VNiC (P-62m)

VNiC was built from TiNiC (P-62m; itself a constructed crystal) by replacing Ti by V.

We optimised the atoms and lattice with plane-wave r2SCAN in our DFT code, keeping the symmetry. We then ran the hybrid HSE06 (our DFT code) and LDA+SOC (VASP) on the result. For comparison we relaxed it with PBEsol (our DFT code).

Computing times, on virtual CPUs of a shared AMD EPYC server
Method | k-points | One run
r2SCAN (our DFT code) | 7×7×11 | 69 s on 1 CPU
PBEsol (our DFT code) | 7×7×11 | 61 s on 1 CPU
LDA+SOC (VASP) | 7×7×11 | not given
r2SCAN+rVV10 (our DFT code) | 7×7×11 | 65 s on 1 CPU
HSE06 (our DFT code) | 7×7×10 | 74 s on 12 CPUs
PBEsol+DMFT (w2dynamics) | 16×12×12 | not given
One run is the wall time to compute the 9-atom cell from scratch, at fixed geometry with those k-points, plus any analysis of its bands, orbitals and charges, which differs between methods. DMFT's k-points and times are for primitive cells, which can have fewer atoms, and one run covers its bands and all the iterations of its loop.

r2SCAN tends to overstate a metal's moments. The formation energy's elemental references include diamond-cubic C. HSE06 tends to make a metal's bands too wide and its moments too large, so a GGA is often nearer to measurement. The density of states is a broadened average over interpolated bands, and can be 20% or more from the value at the Fermi level itself. The spins were started parallel, and another order may lie lower.

The crystal is hexagonal (P-62m). Its primitive cell in extended XYZ format, in Å:
9
Lattice="5.4326 0 0 -2.7163 4.7048 0 0 0 3.1622" pbc="T T T"
C 0 0 0
C 0 3.137 1.581
C 2.716 1.568 1.581
V 2.195 0 0
V 1.619 2.804 0
V -1.097 1.901 0
Ni 4.014 0 1.581
Ni 0.709 1.229 1.581
Ni -2.007 3.476 1.581

Property | r2SCAN | HSE06 | PBEsol | LDA+SOC
Formation energy (eV/atom) | −0.145 | n/a | −0.175 | n/a
Spin moment per atom (μB) | 0.19 | 0.33 | 0.05 | 0.00
Volume per atom (Å³) | 8.98 | n/a | 8.84 | n/a
Bulk modulus (GPa) | n/a | n/a | 316 | n/a
Density of states at E_F (states/eV per atom) | 0.55 | 0.11 | 0.86 | 0.90
Shear modulus (GPa) | n/a | n/a | 142 | n/a

It has no band gap in r2SCAN, and the states at the Fermi level are mainly V d and Ni d. It has none in HSE06 either. Dynamical mean-field theory (PBEsol+DMFT in w2dynamics; U = 8.5 eV and J = 0.93 eV on Ni d; U = 4.9 eV and J = 0.64 eV on V d) describes the paramagnet at 600 K. Such results depend on U and J. The paramagnet is a Fermi liquid. It has a mass enhancement of 1.4 and no large unscreened d moment.

At 0 K, PBEsol finds no imaginary vibration at the zone centre, though the machine-learned potential SevenNet-l3i5 finds it unstable, with imaginary vibration at the zone centre (down to 144i cm⁻¹).